Relaxed crystal structures

Na2Cd3SnAs4 (Cm), relaxed in r2SCAN+rVV10:
{"group": "Cm", "cell": {"a": 16.656, "b": 4.377, "c": 7.592, "beta": 117.14}, "sites": [["Na", "2a", 0, 0, 0], ["Na", "2a", 0.4909, 0, 0.5101], ["Cd", "2a", 0.1566, 0, 0.8169], ["Cd", "2a", 0.2921, 0, 0.6259], ["Cd", "2a", 0.662, 0, 0.3583], ["Sn", "2a", 0.8077, 0, 0.1603], ["As", "2a", 0.0997, 0, 0.4386], ["As", "2a", 0.3663, 0, 0.0389], ["As", "2a", 0.6287, 0, 0.9775], ["As", "2a", 0.8675, 0, 0.5481]]}

CdIn2Sn2 (P-3m1), relaxed in r2SCAN+rVV10:
{"group": "P-3m1", "cell": {"a": 3.343, "c": 13.17}, "sites": [["Cd", "1a", 0, 0, 0], ["Sn", "2d", "1/3", "2/3", 0.1901], ["In", "2d", "2/3", "1/3", 0.3956]]}

In4Sn (I4/m), relaxed in r2SCAN+rVV10:
{"group": "I4/m", "cell": {"a": 7.688, "c": 4.395}, "sites": [["Sn", "2a", 0, 0, 0], ["In", "8h", 0.1999, 0.398, 0]]}

In4Sn (I4/m), relaxed in PBEsol:
{"group": "I4/m", "cell": {"a": 7.68, "c": 4.373}, "sites": [["Sn", "2a", 0, 0, 0], ["In", "8h", 0.2001, 0.3981, 0]]}

In4Sn (P-3m1), relaxed in r2SCAN+rVV10:
{"group": "P-3m1", "cell": {"a": 3.321, "c": 13.612}, "sites": [["Sn", "1a", 0, 0, 0], ["In", "2d", "1/3", "2/3", 0.2007], ["In", "2d", "2/3", "1/3", 0.4]]}

In4Sn (R-3m), relaxed in r2SCAN+rVV10:
{"group": "R-3m", "cell": {"a": 3.306, "c": 41.202}, "sites": [["Sn", "3a", 0, 0, 0], ["In", "6c", 0, 0, 0.3996], ["In", "6c", 0, 0, 0.1335]]}

In4Sn (R-3m), relaxed in r2SCAN+rVV10:
{"group": "R-3m", "cell": {"a": 3.297, "c": 82.974}, "sites": [["Sn", "6c", 0, 0, 0.0186], ["In", "6c", 0, 0, 0.2819], ["In", "6c", 0, 0, 0.4177], ["In", "6c", 0, 0, 0.1172], ["In", "6c", 0, 0, 0.1831]]}

In4Sn (P3m1), relaxed in r2SCAN+rVV10:
{"group": "P3m1", "cell": {"a": 3.327, "c": 13.519}, "sites": [["In", "1a", 0, 0, 0], ["In", "1b", "1/3", "2/3", 0.1985], ["Sn", "1c", "2/3", "1/3", 0.3981], ["In", "1b", "1/3", "2/3", 0.601], ["In", "1c", "2/3", "1/3", 0.8015]]}

In4Sn (P3m1), relaxed in PBEsol:
{"group": "P3m1", "cell": {"a": 3.319, "c": 13.504}, "sites": [["In", "1a", 0, 0, 0], ["In", "1b", "1/3", "2/3", 0.1991], ["Sn", "1c", "2/3", "1/3", 0.399], ["In", "1b", "1/3", "2/3", 0.6007], ["In", "1c", "2/3", "1/3", 0.8011]]}

In (C2/m), relaxed in r2SCAN+rVV10:
{"group": "C2/m", "cell": {"a": 5.671, "b": 3.217, "c": 14.247, "beta": 88.24}, "sites": [["In", "4i", 0.0683, 0, 0.2102], ["In", "4i", 0.3442, 0, 0.4038], ["In", "2a", 0, 0, 0]]}

In4Sn (R3m), relaxed in r2SCAN:
{"group": "R3m", "cell": {"a": 3.255, "c": 43.684}, "sites": [["Sn", "3a", 0, 0, 0], ["In", "3a", 0, 0, 0.0694], ["In", "3a", 0, 0, 0.8002], ["In", "3a", 0, 0, 0.532], ["In", "3a", 0, 0, 0.9304]]}

In4Sn (P-421c), relaxed in r2SCAN+rVV10:
{"group": "P-42_1c", "cell": {"a": 6.346, "c": 6.689}, "sites": [["Sn", "2a", 0, 0, 0], ["In", "8e", 0.4236, 0.223, 0.1347]]}

In4Sn (P21/m), relaxed in r2SCAN+rVV10:
{"group": "P2_1/m", "cell": {"a": 6.538, "b": 6.198, "c": 6.577, "beta": 91.3}, "sites": [["In", "2e", 0.0007, 0.25, 0.4661], ["In", "2e", 0.8173, 0.25, 0.8959], ["In", "4f", 0.3896, 0.002, 0.701], ["Sn", "2e", 0.2472, 0.25, 0.0894]]}

In3GaSn (P21/m), relaxed in r2SCAN:
{"group": "P2_1/m", "cell": {"a": 6.359, "b": 6.117, "c": 6.503, "beta": 90.75}, "sites": [["In", "2e", -0.0128, 0.25, 0.5325], ["Ga", "2e", 0.7666, 0.25, 0.9145], ["In", "4f", 0.4085, -0.0009, 0.7181], ["Sn", "2e", 0.1772, 0.25, 0.0902]]}

HgIn2Sn2 (P21/m), relaxed in r2SCAN+rVV10:
{"group": "P2_1/m", "cell": {"a": 6.587, "b": 6.167, "c": 6.472, "beta": 89.86}, "sites": [["Sn", "2e", -0.0188, 0.25, 0.4797], ["Hg", "2e", 0.816, 0.25, 0.9101], ["In", "4f", 0.3899, 0.0027, 0.7069], ["Sn", "2e", 0.2421, 0.25, 0.1031]]}
